Relaxed structures: Cu(111) on ZrN(001) (rock salt structure)

The metal film is strained to fit the substrate, and the learned potential PET-MAD placed it. DFT then relaxed the substrate's upper half and the film's two nearest planes, with the rest of the film rigid.

The substrate's slab alone (32 N and 32 Zr atoms), relaxed in r2SCAN+rVV10:
64
Lattice="6.4731 6.4731 0 -6.4731 6.4731 0 0 0 26.7654" pbc="T T F"
N 0 -0.001 5.5
N -3.236 3.236 5.5
N 0 3.236 5.5
N 3.237 3.236 5.5
N -3.236 6.472 5.5
N 0 6.472 5.5
N 3.237 6.472 5.5
N 0 9.709 5.5
Zr -1.618 1.618 5.649
Zr 1.618 1.618 5.649
Zr -4.855 4.855 5.649
Zr -1.618 4.854 5.649
Zr 1.618 4.854 5.649
Zr 4.855 4.854 5.649
Zr -1.618 8.091 5.649
Zr 1.618 8.091 5.649
Zr 0 0 7.828
N -1.618 1.618 7.828
N 1.618 1.618 7.828
Zr -3.236 3.236 7.828
Zr 0 3.236 7.828
Zr 3.236 3.237 7.828
N -4.855 4.855 7.828
N -1.618 4.855 7.828
N 1.618 4.855 7.828
N 4.855 4.855 7.828
Zr -3.236 6.473 7.828
Zr 0 6.473 7.828
Zr 3.236 6.473 7.828
N -1.618 8.091 7.828
N 1.618 8.091 7.828
Zr 0 9.71 7.828
Zr 1.617 1.617 10.088
N -0.001 3.235 10.143
N 3.235 3.236 10.143
Zr -1.619 4.854 10.088
Zr 1.617 4.854 10.088
Zr 4.854 4.854 10.088
N -3.237 6.472 10.143
N -0.001 6.472 10.143
N 3.235 6.472 10.143
N 6.472 6.472 10.143
Zr -1.619 8.09 10.088
Zr 1.617 8.09 10.088
Zr 4.854 8.09 10.088
N -0.001 9.709 10.143
N 3.236 9.709 10.143
Zr 1.617 11.327 10.088
Zr -0.001 3.235 12.291
Zr 3.235 3.235 12.291
Zr -3.237 6.471 12.291
Zr -0.001 6.471 12.291
Zr 3.235 6.471 12.291
Zr 6.472 6.471 12.291
Zr -0.001 9.708 12.291
Zr 3.236 9.708 12.291
N 1.617 1.616 12.435
N -1.62 4.853 12.435
N 1.617 4.853 12.435
N 4.853 4.853 12.435
N -1.62 8.089 12.435
N 1.617 8.089 12.435
N 4.853 8.089 12.435
N 1.617 11.326 12.435

The strained film alone (60 Cu atoms), relaxed in r2SCAN+rVV10:
60
Lattice="6.4731 6.4731 0 -6.4731 6.4731 0 0 0 26.7654" pbc="T T F"
Cu -2.384 2.923 14.785
Cu 0.205 2.923 14.785
Cu 2.794 2.923 14.785
Cu -3.679 5.081 14.785
Cu -1.089 5.081 14.785
Cu 1.5 5.081 14.785
Cu 4.089 5.081 14.785
Cu -4.973 7.239 14.785
Cu -2.384 7.239 14.785
Cu 0.205 7.239 14.785
Cu 2.795 7.239 14.785
Cu 5.384 7.239 14.785
Cu -1.089 9.396 14.785
Cu 1.5 9.396 14.785
Cu 0.205 11.554 14.785
Cu 0.205 1.456 16.809
Cu -1.09 3.613 16.809
Cu 1.499 3.613 16.809
Cu -4.974 5.771 16.809
Cu -2.385 5.771 16.809
Cu 0.205 5.771 16.809
Cu 2.794 5.771 16.809
Cu 5.383 5.771 16.809
Cu -3.679 7.929 16.809
Cu -1.09 7.929 16.809
Cu 1.499 7.929 16.809
Cu 4.088 7.929 16.809
Cu -2.385 10.086 16.809
Cu 0.205 10.086 16.809
Cu 2.794 10.086 16.809
Cu -1.089 2.152 18.847
Cu 1.5 2.152 18.847
Cu -2.384 4.309 18.847
Cu 0.205 4.309 18.847
Cu 2.794 4.309 18.847
Cu -6.268 6.467 18.847
Cu -3.679 6.467 18.847
Cu -1.089 6.467 18.847
Cu 1.5 6.467 18.847
Cu 4.089 6.467 18.847
Cu -2.384 8.625 18.847
Cu 0.205 8.625 18.847
Cu 2.794 8.625 18.847
Cu -1.089 10.782 18.847
Cu 1.5 10.782 18.847
Cu -2.384 2.871 20.903
Cu 0.205 2.871 20.903
Cu 2.794 2.871 20.903
Cu -3.679 5.029 20.903
Cu -1.089 5.029 20.903
Cu 1.5 5.029 20.903
Cu 4.089 5.029 20.903
Cu -4.973 7.186 20.903
Cu -2.384 7.186 20.903
Cu 0.205 7.186 20.903
Cu 2.794 7.186 20.903
Cu 5.384 7.186 20.903
Cu -1.089 9.344 20.903
Cu 1.5 9.344 20.903
Cu 0.205 11.502 20.903
